Relaxed structures from a DFT study of CoCl adsorbed on Co/Si-terminated CoSi(100) precovered with 15.4 Si per nm²

They can include metastable forms and reference structures, such as a clean host or a free molecule. Learned potentials proposed many of the starting structures, and made any amorphous part.

A slab (ClCo65Si88), relaxed in rev-vdW-DF2 with the first 64 atoms held:
154
Lattice="12.4992 0 0 0 12.4992 0 0 0 25" pbc="T T F"
Co 0 2.219 6
Co 6.25 2.219 6
Co 3.125 5.344 6
Co 9.374 5.344 6
Co 0 8.469 6
Co 6.25 8.469 6
Co 3.125 11.594 6
Co 9.374 11.594 6
Si 0.983 0 6.055
Si 7.232 0 6.055
Si 4.107 3.125 6.055
Si 10.357 3.125 6.055
Si 0.983 6.25 6.055
Si 7.232 6.25 6.055
Si 4.107 9.374 6.055
Si 10.357 9.374 6.055
Si 4.687 0.58 6.874
Si 10.937 0.58 6.874
Co 2.468 1.562 6.929
Co 8.718 1.562 6.929
Si 1.562 3.704 6.874
Si 7.812 3.704 6.874
Co 5.593 4.687 6.929
Co 11.842 4.687 6.929
Si 4.687 6.829 6.874
Si 10.937 6.829 6.874
Co 2.468 7.812 6.929
Co 8.718 7.812 6.929
Si 1.562 9.954 6.874
Si 7.812 9.954 6.874
Co 5.593 10.937 6.929
Co 11.842 10.937 6.929
Co 4.687 2.468 8.21
Co 10.937 2.468 8.21
Co 1.562 5.593 8.21
Co 7.812 5.593 8.21
Co 4.687 8.718 8.21
Co 10.937 8.718 8.21
Co 1.562 11.842 8.21
Co 7.812 11.842 8.21
Si 0.58 1.562 8.264
Si 6.829 1.562 8.264
Si 3.704 4.687 8.264
Si 9.954 4.687 8.264
Si 0.58 7.812 8.264
Si 6.829 7.812 8.264
Si 3.704 10.937 8.264
Si 9.954 10.937 8.264
Co 5.344 0 9.139
Co 11.594 0 9.139
Si 3.125 0.983 9.084
Si 9.374 0.983 9.084
Co 2.219 3.125 9.139
Co 8.469 3.125 9.139
Si 0 4.107 9.084
Si 6.25 4.107 9.084
Co 5.344 6.25 9.139
Co 11.594 6.25 9.139
Si 3.125 7.232 9.084
Si 9.374 7.232 9.084
Co 2.219 9.374 9.139
Co 8.469 9.374 9.139
Si 0 10.357 9.084
Si 6.25 10.357 9.084
Co 0 2.206 10.433
Co 6.248 2.213 10.433
Co 3.121 5.321 10.424
Co 9.375 5.338 10.443
Co 6.256 8.473 10.421
Co 12.49 8.458 10.42
Co 3.12 11.597 10.423
Co 9.374 11.583 10.445
Si 0.977 0 10.486
Si 4.116 3.127 10.497
Si 10.36 3.126 10.494
Si 0.977 6.233 10.465
Si 7.238 6.254 10.479
Si 4.117 9.39 10.467
Si 10.356 9.375 10.496
Si 7.232 12.496 10.496
Si 4.701 0.589 11.302
Si 10.942 0.573 11.303
Co 2.5 1.553 11.321
Co 8.731 1.555 11.322
Si 1.568 3.69 11.29
Si 7.817 3.714 11.288
Co 5.602 4.702 11.34
Si 4.694 6.82 11.279
Si 10.938 6.816 11.302
Co 2.49 7.793 11.263
Co 8.726 7.809 11.332
Si 1.554 9.966 11.256
Si 7.814 9.966 11.302
Co 11.827 4.689 11.383
Co 11.829 10.943 11.395
Co 5.603 10.951 11.367
Co 4.728 8.711 12.625
Si 0.614 1.513 12.732
Co 4.729 2.448 12.712
Co 10.996 2.425 12.695
Co 1.555 5.566 12.657
Co 7.822 5.643 12.697
Si 0.617 7.76 12.687
Si 6.823 7.809 12.745
Co 10.988 8.651 12.674
Si 3.696 10.954 12.699
Co 1.542 11.831 12.707
Co 7.795 11.851 12.73
Si 6.83 1.519 12.774
Si 3.721 4.654 12.762
Si 9.962 4.661 12.814
Si 9.947 10.883 12.807
Si 3.122 0.906 13.446
Si 9.401 0.923 13.432
Si 6.301 4.113 13.433
Si 3.109 7.115 13.35
Co 2.263 9.284 13.373
Co 2.21 3.044 13.52
Co 8.455 3.041 13.464
Si 0.047 4 13.477
Si 9.42 7.178 13.477
Co 8.44 9.288 13.52
Si 0.039 10.239 13.488
Si 6.279 10.241 13.539
Co 5.242 6.256 13.61
Co 11.599 6.186 13.72
Co 5.239 12.381 13.659
Co 11.529 12.424 13.679
Si 4.072 9.059 14.77
Si 7.487 6.275 14.998
Si 11.565 2.235 15.09
Si 1.475 5.659 15.055
Si 11.723 8.51 15.076
Si 1.481 11.648 15.145
Si 7.809 12.356 15.102
Si 5.376 2.837 15.195
Si 7.61 2.156 15.501
Si 3.148 2.285 15.548
Si 9.553 3.41 15.474
Si 10.106 5.718 15.502
Si 7.471 8.57 15.545
Si 10.177 11.736 15.474
Si 1.551 9.312 15.56
Si 9.623 9.452 15.551
Si 1.135 3.411 15.723
Si 3.739 6.585 15.698
Si 3.681 12.497 15.662
Si 5.588 5.139 15.778
Si 5.742 11.4 15.807
Si 12.148 0.266 16.241
Si 12.171 6.582 16.313
Co 3.433 8.497 16.794
Si 5.547 9.273 16.833
Cl 2.192 8.657 18.507

A slab (ClCo65Si88), relaxed in rev-vdW-DF2 with the first 64 atoms held:
154
Lattice="12.4992 0 0 0 12.4992 0 0 0 25" pbc="T T F"
Co 0 2.219 6
Co 6.25 2.219 6
Co 3.125 5.344 6
Co 9.374 5.344 6
Co 0 8.469 6
Co 6.25 8.469 6
Co 3.125 11.594 6
Co 9.374 11.594 6
Si 0.983 0 6.055
Si 7.232 0 6.055
Si 4.107 3.125 6.055
Si 10.357 3.125 6.055
Si 0.983 6.25 6.055
Si 7.232 6.25 6.055
Si 4.107 9.374 6.055
Si 10.357 9.374 6.055
Si 4.687 0.58 6.874
Si 10.937 0.58 6.874
Co 2.468 1.562 6.929
Co 8.718 1.562 6.929
Si 1.562 3.704 6.874
Si 7.812 3.704 6.874
Co 5.593 4.687 6.929
Co 11.842 4.687 6.929
Si 4.687 6.829 6.874
Si 10.937 6.829 6.874
Co 2.468 7.812 6.929
Co 8.718 7.812 6.929
Si 1.562 9.954 6.874
Si 7.812 9.954 6.874
Co 5.593 10.937 6.929
Co 11.842 10.937 6.929
Co 4.687 2.468 8.21
Co 10.937 2.468 8.21
Co 1.562 5.593 8.21
Co 7.812 5.593 8.21
Co 4.687 8.718 8.21
Co 10.937 8.718 8.21
Co 1.562 11.842 8.21
Co 7.812 11.842 8.21
Si 0.58 1.562 8.264
Si 6.829 1.562 8.264
Si 3.704 4.687 8.264
Si 9.954 4.687 8.264
Si 0.58 7.812 8.264
Si 6.829 7.812 8.264
Si 3.704 10.937 8.264
Si 9.954 10.937 8.264
Co 5.344 0 9.139
Co 11.594 0 9.139
Si 3.125 0.983 9.084
Si 9.374 0.983 9.084
Co 2.219 3.125 9.139
Co 8.469 3.125 9.139
Si 0 4.107 9.084
Si 6.25 4.107 9.084
Co 5.344 6.25 9.139
Co 11.594 6.25 9.139
Si 3.125 7.232 9.084
Si 9.374 7.232 9.084
Co 2.219 9.374 9.139
Co 8.469 9.374 9.139
Si 0 10.357 9.084
Si 6.25 10.357 9.084
Co 6.265 2.229 10.421
Co 12.497 2.209 10.428
Co 3.127 5.33 10.426
Co 6.256 8.464 10.418
Co 12.497 8.456 10.43
Co 3.123 11.591 10.414
Co 9.378 11.593 10.444
Si 7.239 0.013 10.491
Si 4.12 3.139 10.485
Si 10.353 3.127 10.505
Co 9.368 5.339 10.457
Si 0.974 6.235 10.469
Si 7.23 6.239 10.502
Si 4.113 9.388 10.453
Si 10.362 9.375 10.501
Si 0.977 12.493 10.474
Si 4.711 0.57 11.282
Si 10.942 0.577 11.31
Co 2.487 1.545 11.3
Co 8.724 1.562 11.344
Si 1.572 3.689 11.277
Si 7.809 3.712 11.326
Si 4.691 6.813 11.289
Si 10.947 6.826 11.311
Co 2.484 7.789 11.276
Co 8.734 7.805 11.327
Si 1.564 9.956 11.263
Si 7.821 9.976 11.283
Co 5.609 10.948 11.335
Co 5.598 4.7 11.395
Co 11.82 4.691 11.393
Co 11.832 10.941 11.382
Co 4.702 2.419 12.596
Co 1.541 5.554 12.64
Co 4.712 8.713 12.588
Si 0.629 1.514 12.721
Co 11.003 2.424 12.703
Co 7.774 5.61 12.749
Si 0.629 7.774 12.719
Si 6.817 7.8 12.734
Co 11.018 8.68 12.719
Si 3.726 10.935 12.7
Co 1.577 11.828 12.674
Co 7.802 11.89 12.705
Si 6.8 1.564 12.807
Si 3.724 4.657 12.79
Si 9.947 4.658 12.827
Si 9.956 10.918 12.812
Si 3.163 0.885 13.407
Si 3.076 7.101 13.381
Si 9.419 7.192 13.439
Co 2.292 9.289 13.407
Si 9.409 0.927 13.476
Co 2.262 3.016 13.479
Co 8.472 3.031 13.513
Si 0.068 3.982 13.473
Co 8.452 9.313 13.458
Si 6.306 10.231 13.466
Si 0.072 10.28 13.473
Si 6.239 4.035 13.591
Co 5.216 6.292 13.644
Co 11.582 6.193 13.734
Co 5.287 12.34 13.68
Co 11.587 12.444 13.668
Si 4.189 8.857 14.78
Si 1.278 5.665 15.04
Si 7.572 6.423 14.991
Si 7.512 12.479 15.028
Si 11.625 2.307 15.1
Si 11.676 8.65 15.142
Si 1.549 11.821 15.106
Si 3.436 2.471 15.392
Si 10.126 11.95 15.445
Si 9.59 3.421 15.511
Si 10.065 5.74 15.51
Si 7.433 8.752 15.545
Si 1.507 9.496 15.544
Si 9.576 9.666 15.46
Si 7.587 2.269 15.579
Si 3.809 0.144 15.663
Si 1.266 3.392 15.666
Si 5.553 3.429 15.81
Si 3.433 6.563 15.772
Si 5.679 11.188 15.881
Si 5.627 5.707 16.093
Si 12.178 0.33 16.217
Si 12.064 6.68 16.346
Co 5.42 9.12 16.539
Si 3.197 8.59 17.062
Cl 5.94 7.155 17.88

A slab (ClCo65Si88), relaxed in rev-vdW-DF2 with the first 64 atoms held:
154
Lattice="12.4992 0 0 0 12.4992 0 0 0 25" pbc="T T F"
Co 0 2.219 6
Co 6.25 2.219 6
Co 3.125 5.344 6
Co 9.374 5.344 6
Co 0 8.469 6
Co 6.25 8.469 6
Co 3.125 11.594 6
Co 9.374 11.594 6
Si 0.983 0 6.055
Si 7.232 0 6.055
Si 4.107 3.125 6.055
Si 10.357 3.125 6.055
Si 0.983 6.25 6.055
Si 7.232 6.25 6.055
Si 4.107 9.374 6.055
Si 10.357 9.374 6.055
Si 4.687 0.58 6.874
Si 10.937 0.58 6.874
Co 2.468 1.562 6.929
Co 8.718 1.562 6.929
Si 1.562 3.704 6.874
Si 7.812 3.704 6.874
Co 5.593 4.687 6.929
Co 11.842 4.687 6.929
Si 4.687 6.829 6.874
Si 10.937 6.829 6.874
Co 2.468 7.812 6.929
Co 8.718 7.812 6.929
Si 1.562 9.954 6.874
Si 7.812 9.954 6.874
Co 5.593 10.937 6.929
Co 11.842 10.937 6.929
Co 4.687 2.468 8.21
Co 10.937 2.468 8.21
Co 1.562 5.593 8.21
Co 7.812 5.593 8.21
Co 4.687 8.718 8.21
Co 10.937 8.718 8.21
Co 1.562 11.842 8.21
Co 7.812 11.842 8.21
Si 0.58 1.562 8.264
Si 6.829 1.562 8.264
Si 3.704 4.687 8.264
Si 9.954 4.687 8.264
Si 0.58 7.812 8.264
Si 6.829 7.812 8.264
Si 3.704 10.937 8.264
Si 9.954 10.937 8.264
Co 5.344 0 9.139
Co 11.594 0 9.139
Si 3.125 0.983 9.084
Si 9.374 0.983 9.084
Co 2.219 3.125 9.139
Co 8.469 3.125 9.139
Si 0 4.107 9.084
Si 6.25 4.107 9.084
Co 5.344 6.25 9.139
Co 11.594 6.25 9.139
Si 3.125 7.232 9.084
Si 9.374 7.232 9.084
Co 2.219 9.374 9.139
Co 8.469 9.374 9.139
Si 0 10.357 9.084
Si 6.25 10.357 9.084
Co 6.26 2.225 10.429
Co 12.498 2.217 10.43
Co 3.13 5.332 10.427
Co 6.262 8.462 10.408
Co 12.494 8.464 10.422
Co 3.122 11.591 10.424
Co 9.394 11.602 10.429
Si 0.977 0.003 10.479
Si 7.235 0.011 10.475
Si 4.115 3.138 10.488
Si 10.359 3.132 10.507
Co 9.372 5.335 10.452
Si 0.976 6.242 10.472
Si 7.237 6.237 10.495
Si 4.114 9.394 10.462
Si 10.365 9.385 10.501
Si 4.694 0.566 11.286
Si 10.952 0.588 11.316
Co 2.482 1.548 11.306
Co 8.725 1.559 11.335
Si 1.569 3.704 11.281
Si 7.827 3.712 11.315
Si 4.696 6.81 11.284
Si 10.945 6.826 11.313
Co 2.469 7.811 11.274
Co 8.731 7.798 11.328
Si 1.558 9.966 11.274
Si 7.835 9.952 11.257
Co 5.605 4.696 11.38
Co 11.826 4.695 11.396
Co 5.588 10.96 11.359
Co 11.841 10.953 11.387
Co 4.701 2.409 12.601
Co 1.577 5.591 12.648
Co 4.701 8.69 12.553
Co 7.844 11.826 12.613
Si 0.622 1.539 12.737
Co 11.012 2.449 12.716
Co 7.79 5.619 12.737
Si 0.616 7.791 12.713
Si 6.799 7.795 12.73
Co 11.004 8.693 12.695
Co 1.577 11.851 12.668
Si 6.796 1.549 12.778
Si 3.734 4.665 12.796
Si 9.943 4.665 12.841
Si 3.715 10.904 12.764
Si 9.987 10.932 12.828
Si 3.152 0.9 13.429
Si 9.434 0.92 13.437
Si 3.136 7.176 13.356
Co 2.239 9.3 13.445
Co 8.496 9.317 13.446
Si 6.332 10.17 13.407
Co 8.476 3.006 13.514
Co 2.255 3.052 13.466
Si 0.08 4.038 13.486
Si 6.294 4.006 13.508
Si 9.412 7.2 13.462
Si 0.069 10.297 13.498
Co 5.262 6.203 13.669
Co 11.589 6.217 13.697
Co 11.557 12.474 13.725
Co 5.263 12.274 13.867
Si 7.393 12.495 14.691
Si 1.458 5.76 15.049
Si 7.408 6.49 14.971
Si 11.613 2.428 15.147
Si 11.602 8.649 15.107
Si 1.43 11.961 15.081
Si 3.48 8.868 15.315
Si 3.385 2.479 15.396
Si 9.588 3.573 15.457
Si 10.084 5.867 15.502
Si 7.486 8.794 15.527
Si 9.577 9.783 15.459
Si 5.572 3.324 15.639
Si 3.777 6.55 15.612
Si 3.733 0.175 15.726
Si 1.288 3.489 15.664
Si 1.283 9.686 15.653
Si 5.463 10.134 15.653
Si 10.091 12.085 15.664
Si 7.703 2.27 15.755
Si 12.17 0.463 16.287
Si 5.74 5.539 16.316
Si 12.152 6.713 16.275
Co 8.128 0.274 16.691
Si 5.886 12.202 16.661
Cl 8.932 0.267 18.666

A slab (ClCo65Si88), relaxed in rev-vdW-DF2 with the first 64 atoms held:
154
Lattice="12.4992 0 0 0 12.4992 0 0 0 25" pbc="T T F"
Co 0 2.219 6
Co 6.25 2.219 6
Co 3.125 5.344 6
Co 9.374 5.344 6
Co 0 8.469 6
Co 6.25 8.469 6
Co 3.125 11.594 6
Co 9.374 11.594 6
Si 0.983 0 6.055
Si 7.232 0 6.055
Si 4.107 3.125 6.055
Si 10.357 3.125 6.055
Si 0.983 6.25 6.055
Si 7.232 6.25 6.055
Si 4.107 9.374 6.055
Si 10.357 9.374 6.055
Si 4.687 0.58 6.874
Si 10.937 0.58 6.874
Co 2.468 1.562 6.929
Co 8.718 1.562 6.929
Si 1.562 3.704 6.874
Si 7.812 3.704 6.874
Co 5.593 4.687 6.929
Co 11.842 4.687 6.929
Si 4.687 6.829 6.874
Si 10.937 6.829 6.874
Co 2.468 7.812 6.929
Co 8.718 7.812 6.929
Si 1.562 9.954 6.874
Si 7.812 9.954 6.874
Co 5.593 10.937 6.929
Co 11.842 10.937 6.929
Co 4.687 2.468 8.21
Co 10.937 2.468 8.21
Co 1.562 5.593 8.21
Co 7.812 5.593 8.21
Co 4.687 8.718 8.21
Co 10.937 8.718 8.21
Co 1.562 11.842 8.21
Co 7.812 11.842 8.21
Si 0.58 1.562 8.264
Si 6.829 1.562 8.264
Si 3.704 4.687 8.264
Si 9.954 4.687 8.264
Si 0.58 7.812 8.264
Si 6.829 7.812 8.264
Si 3.704 10.937 8.264
Si 9.954 10.937 8.264
Co 5.344 0 9.139
Co 11.594 0 9.139
Si 3.125 0.983 9.084
Si 9.374 0.983 9.084
Co 2.219 3.125 9.139
Co 8.469 3.125 9.139
Si 0 4.107 9.084
Si 6.25 4.107 9.084
Co 5.344 6.25 9.139
Co 11.594 6.25 9.139
Si 3.125 7.232 9.084
Si 9.374 7.232 9.084
Co 2.219 9.374 9.139
Co 8.469 9.374 9.139
Si 0 10.357 9.084
Si 6.25 10.357 9.084
Si 0.981 0.009 10.449
Co 0.003 2.218 10.43
Co 6.265 2.243 10.403
Co 3.127 5.352 10.444
Co 6.243 8.438 10.431
Co 12.495 8.454 10.438
Co 3.123 11.574 10.418
Co 9.377 11.589 10.427
Si 7.241 0.011 10.467
Si 10.362 3.127 10.502
Si 4.112 3.153 10.475
Co 9.371 5.335 10.451
Si 7.227 6.235 10.506
Si 0.98 6.251 10.498
Si 4.115 9.365 10.484
Si 10.359 9.369 10.49
Si 4.691 0.573 11.254
Si 10.944 0.573 11.296
Co 2.482 1.55 11.305
Co 8.734 1.556 11.319
Si 1.574 3.709 11.297
Si 7.827 3.709 11.304
Si 4.695 6.83 11.332
Si 10.947 6.816 11.319
Co 2.482 7.835 11.345
Co 8.733 7.79 11.322
Si 7.821 9.95 11.263
Si 1.549 9.953 11.28
Co 5.623 10.928 11.282
Co 5.596 4.709 11.394
Co 11.836 4.691 11.397
Co 11.819 10.936 11.367
Co 4.712 2.448 12.549
Co 1.575 11.829 12.59
Co 7.833 11.867 12.644
Si 0.64 1.494 12.727
Si 6.82 1.579 12.717
Co 11.008 2.41 12.695
Co 1.572 5.612 12.693
Co 7.783 5.568 12.741
Co 4.708 8.72 12.704
Co 10.986 8.678 12.708
Si 3.77 10.916 12.71
Si 3.716 4.644 12.806
Si 9.96 4.638 12.82
Si 6.812 7.747 12.773
Si 0.61 7.808 12.751
Si 9.942 10.909 12.787
Si 3.233 0.891 13.448
Si 3.136 7.22 13.441
Si 9.381 7.17 13.442
Co 8.44 9.289 13.431
Si 6.309 10.305 13.383
Co 5.361 12.451 13.434
Si 9.399 0.898 13.462
Co 2.252 3 13.485
Co 8.493 3.005 13.498
Si 6.285 3.948 13.529
Si 0.073 3.984 13.47
Si 12.483 10.321 13.503
Co 2.18 9.444 13.626
Co 5.26 6.137 13.723
Co 11.538 6.182 13.726
Co 11.544 12.449 13.676
Si 2.075 11.508 14.74
Si 7.308 0.079 14.919
Si 11.726 2.05 15.047
Si 1.262 5.564 15.097
Si 7.696 6.144 15.087
Si 11.457 8.558 15.1
Si 5.263 9.18 15.243
Si 3.402 2.473 15.422
Si 9.693 3.173 15.487
Si 10.095 5.502 15.495
Si 3.618 6.129 15.549
Si 7.527 8.46 15.452
Si 9.45 9.717 15.487
Si 9.947 12.018 15.536
Si 7.536 2.32 15.567
Si 3.057 8.444 15.615
Si 5.356 11.523 15.613
Si 1.195 3.282 15.664
Si 5.507 3.518 15.752
Si 1.028 9.592 15.897
Si 12.179 12.422 16.062
Si 3.479 0.245 16.264
Si 12.004 6.621 16.318
Si 5.774 5.716 16.49
Co 1.521 11.577 16.819
Cl 2.74 12.414 18.469

A slab (Co64Si88), relaxed in rev-vdW-DF2 with the first 64 atoms held:
152
Lattice="12.4992 0 0 0 12.4992 0 0 0 25" pbc="T T F"
Co 0 2.219 6
Co 6.25 2.219 6
Co 3.125 5.344 6
Co 9.374 5.344 6
Co 0 8.469 6
Co 6.25 8.469 6
Co 3.125 11.594 6
Co 9.374 11.594 6
Si 0.983 0 6.055
Si 7.232 0 6.055
Si 4.107 3.125 6.055
Si 10.357 3.125 6.055
Si 0.983 6.25 6.055
Si 7.232 6.25 6.055
Si 4.107 9.374 6.055
Si 10.357 9.374 6.055
Si 4.687 0.58 6.874
Si 10.937 0.58 6.874
Co 2.468 1.562 6.929
Co 8.718 1.562 6.929
Si 1.562 3.704 6.874
Si 7.812 3.704 6.874
Co 5.593 4.687 6.929
Co 11.842 4.687 6.929
Si 4.687 6.829 6.874
Si 10.937 6.829 6.874
Co 2.468 7.812 6.929
Co 8.718 7.812 6.929
Si 1.562 9.954 6.874
Si 7.812 9.954 6.874
Co 5.593 10.937 6.929
Co 11.842 10.937 6.929
Co 4.687 2.468 8.21
Co 10.937 2.468 8.21
Co 1.562 5.593 8.21
Co 7.812 5.593 8.21
Co 4.687 8.718 8.21
Co 10.937 8.718 8.21
Co 1.562 11.842 8.21
Co 7.812 11.842 8.21
Si 0.58 1.562 8.264
Si 6.829 1.562 8.264
Si 3.704 4.687 8.264
Si 9.954 4.687 8.264
Si 0.58 7.812 8.264
Si 6.829 7.812 8.264
Si 3.704 10.937 8.264
Si 9.954 10.937 8.264
Co 5.344 0 9.139
Co 11.594 0 9.139
Si 3.125 0.983 9.084
Si 9.374 0.983 9.084
Co 2.219 3.125 9.139
Co 8.469 3.125 9.139
Si 0 4.107 9.084
Si 6.25 4.107 9.084
Co 5.344 6.25 9.139
Co 11.594 6.25 9.139
Si 3.125 7.232 9.084
Si 9.374 7.232 9.084
Co 2.219 9.374 9.139
Co 8.469 9.374 9.139
Si 0 10.357 9.084
Si 6.25 10.357 9.084
Co 0.001 2.211 10.434
Co 6.25 2.216 10.437
Co 3.118 5.325 10.426
Co 9.374 5.334 10.444
Co 6.251 8.466 10.412
Co 12.489 8.456 10.422
Co 3.126 11.602 10.421
Co 9.38 11.589 10.435
Si 0.982 0.007 10.477
Si 7.236 0.003 10.486
Si 4.115 3.129 10.505
Si 10.358 3.124 10.5
Si 0.973 6.236 10.47
Si 7.237 6.246 10.48
Si 4.114 9.391 10.462
Si 10.359 9.368 10.495
Si 4.715 0.586 11.314
Si 10.946 0.571 11.308
Co 2.507 1.554 11.33
Co 8.729 1.554 11.335
Si 1.569 3.694 11.29
Si 7.816 3.711 11.3
Co 5.596 4.71 11.349
Si 4.681 6.821 11.284
Si 10.939 6.815 11.309
Co 2.479 7.799 11.274
Co 8.733 7.797 11.323
Si 1.556 9.96 11.259
Si 7.82 9.957 11.278
Co 11.822 4.69 11.388
Co 5.608 10.938 11.354
Co 11.835 10.934 11.372
Co 4.713 8.707 12.609
Si 0.617 1.515 12.731
Co 10.982 2.419 12.703
Co 4.729 2.467 12.712
Co 1.545 5.572 12.661
Co 7.805 5.639 12.697
Si 0.616 7.77 12.703
Si 6.812 7.817 12.708
Co 11 8.655 12.695
Si 3.716 10.948 12.699
Co 1.572 11.833 12.667
Co 7.815 11.836 12.674
Si 6.827 1.521 12.783
Si 3.717 4.673 12.771
Si 9.944 4.654 12.824
Si 9.96 10.89 12.794
Si 3.087 7.141 13.381
Co 2.259 9.308 13.405
Si 3.146 0.904 13.451
Si 9.398 0.897 13.468
Co 2.21 3.046 13.512
Co 8.448 3.021 13.492
Si 0.035 4.002 13.476
Si 6.292 4.115 13.455
Si 9.399 7.171 13.479
Co 8.467 9.279 13.459
Si 6.31 10.21 13.51
Si 0.052 10.266 13.472
Co 5.244 6.296 13.641
Co 5.307 12.36 13.634
Co 11.574 12.411 13.622
Co 11.567 6.18 13.727
Si 4.098 9.082 14.796
Si 1.455 5.689 15.046
Si 7.374 6.496 14.983
Si 7.555 12.336 14.994
Si 11.561 2.327 15.091
Si 11.704 8.559 15.101
Si 1.641 11.648 15.083
Si 5.328 2.935 15.265
Si 9.65 9.642 15.414
Si 10.168 11.933 15.439
Si 7.534 2.14 15.505
Si 9.495 3.407 15.518
Si 10.063 5.727 15.509
Si 3.147 2.158 15.567
Si 7.486 8.841 15.601
Si 1.506 9.347 15.591
Si 3.914 12.345 15.577
Si 1.192 3.423 15.688
Si 3.682 6.599 15.726
Si 5.579 5.224 15.833
Si 5.893 10.785 15.933
Si 12.254 0.305 16.093
Si 12.129 6.6 16.295
Si 3.389 8.606 17.049
